Relaxed surfaces of MoLi3O4 (P-1)

Miller indices refer to the conventional cell with roughly a = 5.1 Å, b = 5.9 Å, c = 5.2 Å, alpha = 90.0°, beta = 110.0°, gamma = 90.0°. A slab's termination, or an adsorbate's site, needn't be the most stable one. Unless it was free, the lattice is the bulk crystal's, which may come from another functional.

A (10-1) slab (18 Li, 6 Mo and 24 O atoms), relaxed in r2SCAN:
48
Lattice="5.7805 0 0 0.0909 5.7686 0 0 0 25.6723" pbc="T T F"
O 2.539 1.944 7.039
Li 0.831 0.845 7.128
Li 3.825 3.572 7.143
O 5.026 5.253 7.051
O 5.182 2.149 7.532
Li 0.763 3.655 7.519
O 2.334 5.066 7.46
Mo 3.806 0.786 7.633
Mo 2.495 5.156 9.386
Li 5.45 2.361 9.522
O 1.087 3.829 9.502
O 3.906 0.896 9.559
O 3.816 3.936 9.687
O 1.166 0.81 9.754
Li 2.462 2.396 9.831
Li 5.433 5.128 9.838
Li 3.917 0.969 11.606
Li 1.119 3.715 11.594
O 2.419 5.297 11.619
O 5.538 2.166 11.668
O 2.474 2.272 11.835
Li 3.915 3.731 11.814
O 5.441 5.209 11.786
Mo 1.078 0.937 11.942
Mo 5.584 5.287 13.73
O 4.189 3.952 13.837
O 1.221 1.015 13.886
Li 2.748 2.492 13.858
O 1.124 4.058 14.004
O 4.244 0.927 14.053
Li 5.543 2.509 14.079
Li 2.745 5.255 14.066
Li 1.229 1.096 15.834
Li 4.201 3.827 15.841
O 5.496 5.414 15.919
O 2.846 2.287 15.986
O 2.756 5.328 16.114
O 5.575 2.394 16.171
Li 1.212 3.863 16.15
Mo 4.167 1.068 16.287
Mo 2.857 5.437 18.039
O 1.48 4.075 18.141
O 4.328 1.158 18.213
Li 0.119 2.569 18.153
Li 2.837 2.652 18.529
Li 5.831 5.379 18.545
O 1.636 0.971 18.622
O 4.123 4.279 18.633
